Relaxed structures from a DFT study of the asymmetric 45.0° grain boundary (4 -4 1)/(-1 -14 10) (Σ99) in CsCl-type NiAl

They can include metastable forms and reference structures, such as a clean host or a free molecule. Learned potentials proposed many of the starting structures, and made any amorphous part.

A form of the boundary (181 Al and 181 Ni atoms), relaxed in r2SCAN:
362
Lattice="11.8076 0 0.0045 -2.0837 11.9699 0.0082 4.0247 2.66 30.788" pbc="T T T"
Al -1.724 9.98 0.033
Ni 9.716 3.746 0.216
Ni 9.04 7.758 0.273
Ni 8.322 11.72 0.285
Al 8.673 1.511 0.473
Al 7.998 5.507 0.456
Al 7.305 9.492 0.566
Ni 6.946 3.274 0.654
Ni 6.268 7.257 0.76
Ni 5.568 11.233 0.796
Al 5.915 1.026 0.951
Al 5.217 5.021 0.957
Al 4.528 9 1.085
Ni 4.174 2.784 1.156
Ni 3.474 6.764 1.295
Ni 2.797 10.745 1.281
Al 3.131 0.543 1.454
Al 2.42 4.53 1.477
Al 1.727 8.511 1.568
Ni 1.378 2.298 1.676
Ni 0.683 6.272 1.786
Ni -0.01 10.287 1.77
Al -0.38 4.039 1.98
Al -1.029 8.042 2.026
Al -1.742 12.028 1.963
Ni 10.373 1.795 2.241
Ni 9.702 5.812 2.235
Ni 9.039 9.811 2.353
Al 8.673 3.556 2.463
Al 8.003 7.567 2.522
Al 7.284 11.53 2.568
Ni 7.66 1.301 2.726
Ni 6.975 5.337 2.681
Ni 6.312 9.306 2.847
Al 5.948 3.083 2.885
Al 5.234 7.087 2.993
Al 4.554 11.039 3.032
Ni 4.894 0.824 3.149
Ni 4.191 4.843 3.195
Al 3.134 2.601 3.385
Ni 3.456 8.802 3.364
Al 2.407 6.576 3.54
Al 1.706 10.549 3.48
Ni 2.067 0.347 3.678
Ni 1.361 4.338 3.722
Al 0.331 2.101 3.875
Ni 0.684 8.307 3.867
Al -0.371 6.059 3.99
Al -1.011 10.062 4.059
Ni 9.736 7.823 4.244
Ni 9.061 11.842 4.195
Ni 10.343 3.818 4.28
Al 8.653 5.599 4.512
Al 9.345 1.576 4.572
Ni 7.679 3.367 4.734
Al 8.071 9.652 4.702
Ni 6.975 7.407 4.773
Al 6.616 1.122 4.936
Al 5.963 5.162 4.888
Ni 6.293 11.335 4.949
Ni 4.926 2.917 5.024
Al 5.21 9.148 5.044
Ni 3.395 10.87 5.141
Ni 4.225 6.895 5.173
Al 3.797 0.689 5.34
Al 3.089 4.72 5.411
Ni 2.056 2.417 5.555
Al 2.455 8.502 5.67
Ni 1.267 6.258 5.789
Ni 0.865 10.395 5.782
Al -0.944 12.033 5.921
Ni 11.218 1.699 6.02
Al 0.314 3.989 5.95
Ni 10.4 5.838 6.134
Al -0.33 8.2 6.074
Al 8.673 7.6 6.507
Al 9.306 3.666 6.691
Ni 8.127 1.417 6.884
Al 6.537 3.284 6.868
Ni 7.566 5.498 6.851
Ni 6.976 9.644 6.936
Ni 5.435 1.012 6.977
Ni 4.867 5.184 6.974
Al 5.899 7.434 6.975
Al 4.841 11.01 6.96
Al 3.854 2.902 7.063
Al 7.927 11.929 7.145
Al 9.404 9.735 7.787
Ni 2.305 4.709 7.864
Ni 11.09 2.771 8.03
Ni 1.341 7.365 7.984
Ni 10.528 7.432 8.046
Al 1.598 2.253 8.123
Al 11.728 5.28 8.109
Ni -0.016 9.69 8.055
Al 1.078 11.833 8.062
Ni 10.245 12.02 8.132
Al 2.457 9.442 8.296
Al 3.67 6.767 8.417
Ni 4.878 9.102 8.754
Ni 3.474 11.505 8.945
Al 6.627 1.706 9.017
Ni 4.158 1.814 8.998
Al 5.079 4.178 9.027
Ni 7.589 3.993 9.06
Ni 6.105 6.409 9.087
Al 8.628 6.259 9.18
Al 7.245 8.722 9.232
Al 5.966 11.299 9.237
Ni 9.09 1.567 9.316
Ni 8.316 11.001 9.595
Al 9.944 3.853 9.718
Al 11.425 1.306 9.918
Ni 9.609 8.508 9.946
Ni 12.405 3.659 10.013
Al 0.254 8.243 10.028
Ni 10.928 6.092 10.146
Al 10.739 10.699 10.052
Ni 2.056 0.941 10.238
Al 1.66 5.829 10.159
Ni 1.373 10.455 10.306
Al 2.98 3.28 10.444
Ni 2.726 8.014 10.372
Ni 4.077 5.545 10.734
Al 3.82 10.163 10.832
Al 5.141 7.737 10.886
Al 2.407 12.584 10.871
Ni 5.489 2.889 10.98
Al 6.527 5.177 11.113
Ni 4.836 12.43 11.142
Ni 6.252 9.944 11.225
Al 7.932 2.711 11.255
Ni 7.547 7.403 11.29
Ni 8.911 5 11.537
Al 7.272 12.201 11.489
Ni 10.332 2.47 11.747
Al 8.622 9.702 11.715
Al 9.935 7.226 11.942
Ni 9.723 11.942 11.937
Al 11.368 4.703 12.022
Al 12.788 2.23 12.131
Ni 11.081 9.399 12.088
Ni 0.592 6.946 12.208
Ni 1.997 4.491 12.299
Al 0.309 11.632 12.336
Al 1.688 9.137 12.407
Ni 3.375 1.932 12.586
Al 3.029 6.7 12.58
Al 4.419 4.173 12.786
Ni 2.747 11.304 12.816
Ni 4.118 8.882 12.871
Al 5.837 1.637 13.04
Ni 5.461 6.43 12.999
Ni 6.858 3.891 13.159
Al 5.181 11.105 13.175
Al 6.545 8.623 13.294
Ni 8.27 1.386 13.383
Al 7.877 6.151 13.458
Al 9.273 3.654 13.621
Ni 7.596 10.857 13.594
Ni 8.935 8.38 13.827
Al 8.623 13.108 13.82
Ni 10.306 5.884 13.939
Al 10.032 10.6 14.008
Ni 11.703 3.384 14.053
Al 11.39 8.105 14.178
Ni 11.06 12.859 14.228
Al 12.76 5.62 14.293
Ni 0.657 10.31 14.376
Al 2.334 3.142 14.463
Ni 2.007 7.836 14.512
Ni 3.379 5.362 14.677
Al 1.674 12.574 14.657
Al 3.084 10.055 14.828
Ni 4.765 2.862 14.891
Al 4.455 7.585 14.934
Al 5.826 5.085 15.083
Ni 4.124 12.304 15.093
Al 7.21 2.595 15.292
Ni 5.518 9.81 15.26
Ni 6.88 7.326 15.392
Ni 8.242 4.843 15.525
Al 6.55 12.058 15.493
Ni 9.636 2.349 15.691
Al 7.934 9.568 15.702
Al 9.306 7.068 15.851
Ni 8.995 11.791 15.894
Al 10.676 4.598 15.956
Al 12.086 2.079 16.128
Ni 10.382 9.291 16.107
Ni 11.754 6.817 16.272
Al 11.427 11.511 16.322
Ni 13.103 4.343 16.408
Al 1 9.033 16.491
Ni 2.7 1.794 16.557
Al 2.37 6.548 16.607
Ni 2.057 11.268 16.732
Al 3.728 4.053 16.776
Ni 3.454 8.769 16.846
Al 5.137 1.545 16.965
Ni 4.825 6.272 16.958
Ni 6.164 3.796 17.191
Al 4.487 10.999 17.163
Al 5.883 8.502 17.327
Ni 5.491 13.267 17.402
Al 7.215 6.03 17.491
Al 8.579 3.547 17.61
Ni 6.902 10.762 17.626
Al 7.923 13.016 17.744
Ni 8.3 8.223 17.785
Ni 9.642 5.771 17.913
Ni 11.013 3.349 17.968
Al 9.341 10.48 17.998
Al 10.731 7.953 18.205
Ni 10.385 12.721 18.199
Al 13.451 3.021 18.449
Al 12.072 5.516 18.377
Ni 11.764 10.162 18.485
Ni 13.168 7.707 18.576
Ni 2.679 5.254 18.696
Al 0.973 12.423 18.654
Ni 4.038 2.711 18.847
Al 3.825 7.427 18.843
Al 2.392 9.95 18.763
Ni 3.428 12.183 19.037
Al 5.138 4.951 19.07
Ni 4.849 9.653 19.248
Al 6.489 2.452 19.296
Ni 6.213 7.25 19.494
Al 5.828 11.942 19.53
Ni 8.924 2.222 19.643
Ni 7.508 4.709 19.56
Al 7.234 9.476 19.671
Ni 8.271 11.764 19.804
Al 11.354 2.069 19.913
Al 8.619 6.916 19.898
Al 9.94 4.49 19.952
Ni 9.683 9.108 20.05
Al 10.78 11.373 20.34
Ni 11.034 6.638 20.412
Ni 12.387 4.198 20.478
Ni 11.704 13.712 20.546
Ni 2.832 8.561 20.639
Al 12.101 8.824 20.626
Al 3.021 3.954 20.733
Ni 4.151 6.145 20.838
Al 13.507 6.41 20.756
Ni 1.356 10.994 20.772
Al 2.335 13.347 20.867
Al 3.816 10.8 21.066
Ni 5.444 3.652 21.19
Al 7.794 3.353 21.548
Ni 4.67 13.086 21.469
Al 6.515 5.931 21.552
Al 5.133 8.394 21.605
Ni 7.655 8.244 21.698
Ni 6.171 10.66 21.724
Ni 10.286 3.148 21.839
Al 8.681 10.475 21.758
Ni 9.602 12.839 21.786
Al 7.133 12.947 21.767
Ni 8.882 5.551 22.03
Al 10.09 7.886 22.367
Al 11.304 5.211 22.488
Ni 3.515 2.632 22.652
Al 12.682 2.82 22.722
Ni 13.776 4.963 22.729
Ni 3.233 7.221 22.738
Al 2.033 9.373 22.675
Al 12.162 12.4 22.662
Ni 12.419 7.287 22.8
Ni 2.67 11.882 22.755
Ni 11.455 9.944 22.92
Al 4.356 4.918 22.998
Al 5.833 2.724 23.639
Al 9.906 11.75 23.722
Al 8.919 3.643 23.825
Ni 6.784 5.009 23.849
Al 7.861 7.219 23.809
Ni 8.893 9.469 23.811
Ni 8.325 13.641 23.807
Ni 6.194 9.155 23.934
Al 7.223 11.369 23.916
Ni 5.633 13.236 23.9
Al 4.454 10.987 24.094
Al 5.087 7.053 24.277
Al 14.09 6.453 24.71
Ni 3.361 8.815 24.651
Al 13.446 10.664 24.834
Ni 2.542 12.954 24.764
Al 14.704 2.62 24.864
Ni 12.896 4.258 25.002
Ni 12.493 8.395 24.995
Al 11.305 6.15 25.114
Ni 11.704 12.236 25.23
Al 10.671 9.933 25.373
Al 9.964 13.964 25.444
Ni 10.365 3.783 25.643
Ni 9.535 7.758 25.611
Al 8.55 5.505 25.741
Ni 7.467 3.317 25.836
Ni 8.834 11.736 25.761
Al 7.144 13.531 25.848
Al 7.797 9.491 25.897
Ni 6.785 7.245 26.012
Al 5.69 5.001 26.083
Ni 6.082 11.286 26.051
Al 4.415 13.077 26.212
Al 5.107 9.054 26.273
Ni 4.025 6.83 26.541
Ni 3.417 10.835 26.504
Ni 4.7 2.811 26.589
Al 14.771 4.591 26.725
Al 14.131 8.594 26.795
Ni 13.076 6.346 26.918
Al 13.429 12.552 26.91
Ni 12.4 10.315 27.062
Ni 11.693 14.306 27.106
Al 11.353 8.077 27.245
Al 12.054 4.104 27.304
Ni 10.304 5.851 27.421
Al 10.627 12.051 27.4
Ni 9.569 9.81 27.59
Ni 8.866 13.829 27.635
Al 9.206 3.614 27.752
Al 8.526 7.566 27.791
Ni 7.449 5.347 27.938
Al 7.812 11.57 27.9
Ni 6.785 9.316 28.103
Ni 6.1 13.352 28.059
Al 6.476 3.123 28.217
Al 5.757 7.086 28.263
Al 5.087 11.097 28.322
Ni 4.721 4.842 28.432
Ni 4.058 8.841 28.549
Ni 3.387 12.858 28.544
Al 15.502 2.625 28.821
Al 14.789 6.611 28.759
Al 14.141 10.614 28.805
Ni 13.77 4.366 29.014
Ni 13.077 8.381 28.999
Ni 12.383 12.355 29.108
Al 12.033 6.142 29.216
Al 11.34 10.123 29.307
Al 10.629 14.11 29.331
Ni 10.963 3.908 29.503
Ni 10.286 7.889 29.489
Ni 9.586 11.869 29.629
Al 9.233 5.653 29.699
Al 8.543 9.632 29.827
Al 7.845 13.627 29.834
Ni 8.192 3.42 29.989
Ni 7.492 7.396 30.024
Ni 6.814 11.379 30.13
Al 6.455 5.161 30.219
Al 5.762 9.146 30.329
Al 5.087 13.142 30.312
Ni 5.438 2.933 30.5
Ni 4.721 6.895 30.512
Ni 4.044 10.907 30.568
Al 3.677 4.673 30.747
Al 2.983 8.645 30.788

A form of the boundary (192 Al and 192 Ni atoms), relaxed in r2SCAN:
384
Lattice="11.8076 0 0.006 -2.0837 11.9699 -0.0013 0.7402 -2.3349 32.6336" pbc="T T T"
Ni -1.042 5.985 0
Ni 10.061 9.965 0.037
Al 9.732 3.75 0.233
Al 9.01 7.733 0.263
Al 8.345 11.733 0.253
Ni 8.69 1.521 0.466
Ni 7.979 5.49 0.491
Ni 7.3 9.506 0.526
Al 6.931 3.258 0.74
Al 6.252 7.253 0.754
Al 5.567 11.25 0.753
Ni 5.882 1.02 0.973
Ni 5.196 5.003 1.005
Ni 4.522 9.016 1.003
Al 4.141 2.776 1.25
Al 3.484 6.772 1.255
Al 2.767 10.756 1.259
Ni 3.104 0.529 1.491
Ni 2.43 4.548 1.52
Ni 1.739 8.527 1.492
Al 1.396 2.301 1.739
Al 0.702 6.292 1.743
Al 0.005 10.27 1.776
Ni 0.373 0.057 1.996
Ni -0.329 4.069 1.96
Ni -1.042 8.035 1.983
Al 10.454 1.813 2.203
Al 9.726 5.802 2.231
Al 9.039 9.789 2.286
Ni 8.701 3.555 2.443
Ni 7.988 7.553 2.515
Ni 7.314 11.547 2.488
Al 7.632 1.325 2.696
Al 6.948 5.312 2.727
Al 6.244 9.299 2.763
Ni 5.875 3.07 2.981
Ni 5.21 7.05 3.016
Ni 4.476 11.069 2.979
Al 4.826 0.843 3.225
Al 3.485 8.815 3.245
Al 4.141 4.824 3.281
Ni 3.091 2.592 3.541
Ni 2.419 6.589 3.505
Ni 1.744 10.577 3.549
Al 0.708 8.339 3.743
Al 2.086 0.35 3.788
Al 1.386 4.343 3.769
Ni 0.394 2.089 3.993
Ni -0.335 6.112 3.97
Ni -0.974 10.091 4.039
Al 11.156 -0.139 4.228
Al 10.453 3.858 4.171
Al 9.745 7.865 4.222
Ni 9.404 1.6 4.38
Ni 8.712 5.621 4.473
Al 7.647 3.383 4.648
Ni 7.963 9.586 4.553
Al 6.206 11.333 4.67
Al 6.936 7.366 4.764
Ni 6.559 1.14 4.909
Ni 5.929 5.148 4.967
Ni 5.198 9.092 5.048
Al 4.84 2.902 5.21
Al 4.148 6.84 5.255
Al 3.485 10.854 5.268
Ni 3.812 0.686 5.489
Ni 2.449 8.588 5.462
Ni 3.014 4.59 5.638
Al 1.348 6.369 5.788
Al 2.076 2.381 5.904
Al 0.776 10.429 5.879
Ni 0.346 4.126 5.997
Ni -0.314 8.178 5.975
Ni 1.073 0.17 6.114
Al 11.106 1.927 6.159
Al 10.48 5.889 6.191
Al 9.73 9.937 6.196
Ni 9.975 -0.323 6.323
Ni 9.373 3.669 6.313
Ni 8.732 7.698 6.394
Al 8.297 1.469 6.559
Al 7.635 5.477 6.711
Ni 6.634 3.235 6.856
Al 6.975 9.329 6.859
Ni 5.357 11.207 6.946
Ni 5.842 7.085 7.013
Al 5.636 0.88 7.114
Al 4.859 4.874 7.124
Al 4.207 9.006 7.247
Ni 3.08 6.571 7.448
Ni 4.026 2.675 7.489
Al 1.399 8.407 7.729
Al 1.844 4.347 8.044
Al 11.449 -0.227 8.107
Ni 0.739 2.082 8.093
Ni 0.223 6.341 8.103
Al -1.36 8.309 8.146
Ni -0.27 10.482 8.086
Al 2.764 0.776 8.185
Ni 9.919 1.772 8.168
Ni 10.971 4.098 8.176
Ni 9.362 6.112 8.206
Al 8.503 3.625 8.538
Al 2.179 10.617 8.906
Ni 5.941 8.387 9.126
Al 5.869 3.263 9.181
Al 4.697 6.3 9.237
Ni 3.304 8.343 9.227
Ni 4.55 10.637 9.209
Ni 5.104 0.935 9.301
Al 7.731 0.875 9.281
Ni 7.044 5.51 9.252
Al 7.051 10.432 9.394
Al 8.248 7.744 9.564
Ni 9.484 10.009 9.942
Ni 10.215 0.429 10.081
Al 11.142 2.698 10.095
Al 9.925 5.172 10.142
Ni 0.523 4.91 10.219
Al 0.841 0.321 10.294
Ni 1.841 2.577 10.341
Ni -1.073 7.424 10.286
Al 1.439 7.189 10.362
Al 0.047 9.675 10.386
Ni 3.171 -0.016 10.713
Al 2.865 4.766 10.743
Al 4.142 2.278 10.964
Ni 5.248 4.612 11.133
Ni 2.415 9.476 11.087
Al 5.609 -0.315 11.198
Al 4.859 9.204 11.18
Ni 6.571 1.972 11.276
Al 6.291 6.804 11.336
Ni 3.776 6.994 11.261
Ni 8.065 -0.506 11.416
Al 7.659 4.212 11.405
Ni 7.337 8.994 11.489
Al 9.023 1.743 11.692
Ni 8.709 6.457 11.815
Al 10.502 -0.843 11.967
Ni 10.123 3.902 12.098
Al 9.746 8.691 12.055
Ni 11.448 1.454 12.206
Al -0.627 6.156 12.276
Ni -0.962 10.93 12.308
Al 0.749 3.672 12.357
Ni 0.373 8.37 12.442
Al 2.108 1.219 12.562
Ni 1.757 5.922 12.62
Ni 3.145 3.442 12.821
Al 1.41 10.673 12.83
Ni 4.545 0.96 13.04
Al 2.771 8.162 13.049
Al 4.203 5.652 13.146
Al 5.581 3.206 13.204
Ni 3.873 10.376 13.221
Ni 5.227 7.908 13.336
Al 6.979 0.673 13.378
Ni 6.664 5.43 13.382
Ni 7.987 2.919 13.55
Al 6.297 10.12 13.51
Al 7.67 7.66 13.683
Ni 9.395 0.385 13.798
Al 9.057 5.146 13.898
Ni 8.735 9.855 14
Al 10.423 2.622 14.111
Al 11.842 0.128 14.244
Ni 10.097 7.392 14.153
Ni -0.317 4.85 14.301
Al -0.65 9.608 14.394
Ni 1.04 2.36 14.458
Al 0.722 7.101 14.577
Ni 2.461 -0.105 14.667
Al 2.103 4.602 14.738
Al 3.483 2.131 14.921
Ni 1.752 9.346 14.916
Al 4.891 -0.376 15.103
Ni 3.156 6.828 15.074
Ni 4.532 4.352 15.183
Ni 5.919 1.884 15.283
Al 4.196 9.078 15.286
Ni 7.33 -0.659 15.426
Al 5.598 6.581 15.389
Al 6.978 4.112 15.507
Ni 6.633 8.804 15.605
Al 8.355 1.61 15.675
Ni 8.024 6.337 15.78
Al 9.758 -0.925 15.872
Ni 9.403 3.85 16.004
Al 9.068 8.557 16.069
Ni 10.789 1.321 16.161
Al 10.455 6.07 16.228
Ni 0.378 -1.168 16.317
Al 0.026 3.564 16.405
Ni -0.308 8.313 16.472
Al 1.413 1.077 16.564
Ni 1.078 5.785 16.629
Al 0.723 10.559 16.761
Ni 2.457 3.298 16.854
Ni 3.848 0.83 17.028
Al 2.126 8.025 16.958
Al 3.502 5.522 17.126
Al 4.883 3.053 17.244
Ni 3.151 10.294 17.207
Al 6.285 0.557 17.347
Ni 5.949 5.283 17.45
Ni 4.562 7.75 17.35
Al 5.59 10.011 17.531
Ni 7.325 2.806 17.559
Ni 8.729 0.288 17.717
Al 6.998 7.503 17.712
Al 8.377 5.032 17.895
Ni 8.019 9.739 17.966
Al 9.759 2.533 18.057
Al 11.131 0.026 18.239
Ni 9.441 7.274 18.176
Ni 10.798 4.784 18.333
Al -1.361 9.506 18.389
Ni 0.383 2.243 18.48
Al 0.058 7.012 18.522
Ni 1.746 -0.221 18.633
Al 1.424 4.488 18.735
Ni 1.086 9.25 18.835
Al 2.811 1.974 18.951
Al 4.184 -0.485 19.123
Ni 2.494 6.716 19.083
Ni 5.254 1.726 19.297
Ni 3.817 4.204 19.252
Al 3.502 8.961 19.255
Ni 6.608 -0.741 19.413
Al 4.9 6.428 19.429
Al 6.278 3.982 19.487
Al 7.71 1.472 19.584
Ni 5.935 8.674 19.593
Al 9.071 -1.039 19.803
Ni 7.336 6.193 19.812
Ni 8.724 3.712 20.013
Al 8.373 8.415 20.072
Ni 10.108 1.264 20.191
Ni 11.443 -1.296 20.326
Al 9.732 5.963 20.277
Al 11.108 3.479 20.358
Ni -0.967 8.181 20.427
Ni 0.357 5.732 20.535
Al 0.734 0.943 20.578
Al -0.021 10.478 20.666
Ni 1.772 3.178 20.818
Al 1.457 7.892 20.941
Ni 3.144 0.64 21.144
Al 2.822 5.422 21.228
Ni 2.416 10.141 21.217
Al 4.19 2.83 21.297
Ni 6.705 2.641 21.372
Ni 3.91 7.662 21.357
Al 4.872 9.95 21.435
Ni 8.066 0.159 21.546
Al 5.622 0.431 21.453
Ni 5.233 5.022 21.5
Al 6.339 7.356 21.669
Al 7.615 4.868 21.89
Ni 7.31 9.65 21.92
Al 10.434 -0.041 22.247
Ni 11.554 2.21 22.347
Al 9.042 2.445 22.271
Ni 8.64 7.057 22.292
Al 9.64 9.313 22.339
Ni 9.957 4.725 22.415
Al 0.556 4.462 22.491
Al -0.661 6.937 22.538
Ni 0.266 9.205 22.552
Ni 0.997 -0.374 22.691
Al 2.233 1.89 23.069
Al 3.429 -0.798 23.239
Ni 5.377 8.699 23.332
Ni 5.931 -1.003 23.424
Ni 7.177 1.292 23.406
Al 5.784 3.334 23.396
Ni 3.437 4.124 23.381
Al 2.75 8.759 23.353
Ni 4.539 1.247 23.507
Al 4.612 6.371 23.452
Al 8.302 -0.982 23.727
Al 1.978 6.009 24.095
Ni 1.119 3.522 24.427
Al 7.717 8.858 24.449
Ni 10.75 -0.847 24.547
Al 0.033 1.326 24.481
Ni 10.257 3.293 24.53
Ni -0.49 5.536 24.458
Ni 9.742 7.552 24.54
Ni 0.562 7.862 24.465
Al -0.968 9.861 24.526
Al 8.637 5.287 24.589
Al 9.082 1.227 24.904
Ni 6.455 6.96 25.144
Ni 7.401 3.064 25.185
Al 6.274 0.628 25.386
Al 5.622 4.76 25.51
Al 4.845 8.755 25.519
Ni 4.639 2.55 25.62
Ni 5.124 -1.572 25.687
Al 3.506 0.305 25.774
Ni 3.847 6.399 25.777
Al 2.846 4.158 25.922
Al 2.184 8.165 26.074
Ni 1.749 1.936 26.239
Ni 1.108 5.965 26.32
Ni 0.506 9.957 26.31
Al 0.751 -0.302 26.437
Al 0.001 3.745 26.442
Al -0.625 7.707 26.474
Ni 9.407 9.465 26.519
Ni 10.135 5.508 26.636
Ni 10.795 1.457 26.658
Al 8.405 7.253 26.729
Al 9.705 -0.794 26.754
Al 9.133 3.265 26.845
Ni 7.467 5.044 26.995
Ni 6.668 8.948 27.144
Ni 8.031 1.046 27.171
Al 6.996 -1.219 27.365
Al 6.333 2.794 27.378
Al 5.641 6.732 27.423
Ni 5.283 0.542 27.585
Ni 4.551 4.486 27.666
Ni 3.922 8.494 27.724
Al 3.545 2.268 27.869
Al 4.275 -1.698 27.963
Al 2.833 6.251 27.986
Ni 2.518 0.048 28.081
Ni 1.768 4.013 28.16
Ni 1.077 8.034 28.253
Al 0.736 1.769 28.411
Al -0.675 9.773 28.405
Al 0.028 5.777 28.462
Ni 11.455 -0.456 28.595
Ni 10.087 7.545 28.64
Ni 10.816 3.522 28.664
Al 8.395 9.285 28.846
Al 9.772 1.295 28.89
Al 9.095 5.291 28.864
Ni 8.737 -0.942 29.084
Ni 8.062 3.046 29.128
Ni 7.39 7.042 29.092
Al 6.996 0.819 29.388
Al 6.339 4.81 29.352
Al 5.655 8.791 29.408
Ni 5.271 2.584 29.617
Ni 6.005 -1.434 29.654
Ni 4.606 6.564 29.652
Al 4.237 0.335 29.87
Al 3.533 4.323 29.906
Al 2.849 8.31 29.938
Ni 3.166 -1.912 30.145
Ni 2.493 2.081 30.119
Ni 1.779 6.08 30.19
Al 1.442 -0.155 30.347
Al 0.755 3.832 30.402
Al 0.026 7.821 30.431
Ni 10.108 9.577 30.637
Ni 11.523 1.599 30.651
Ni 10.809 5.566 30.673
Al 10.476 -0.636 30.857
Al 9.779 3.343 30.89
Al 9.085 7.333 30.894
Ni 8.742 1.108 31.141
Ni 8.051 5.086 31.113
Ni 7.377 9.105 31.142
Al 7.714 -1.122 31.374
Al 6.997 2.862 31.379
Al 6.339 6.858 31.383
Ni 5.959 0.618 31.631
Ni 5.284 4.631 31.628
Ni 4.599 8.614 31.66
Al 4.914 -1.615 31.88
Al 4.229 2.381 31.879
Al 3.55 6.376 31.893
Ni 3.18 0.129 32.107
Ni 2.502 4.145 32.142
Ni 1.791 8.113 32.167
Al 2.135 -2.099 32.38
Al 1.47 1.902 32.37
Al 0.749 5.884 32.401
Ni 0.42 -0.331 32.596
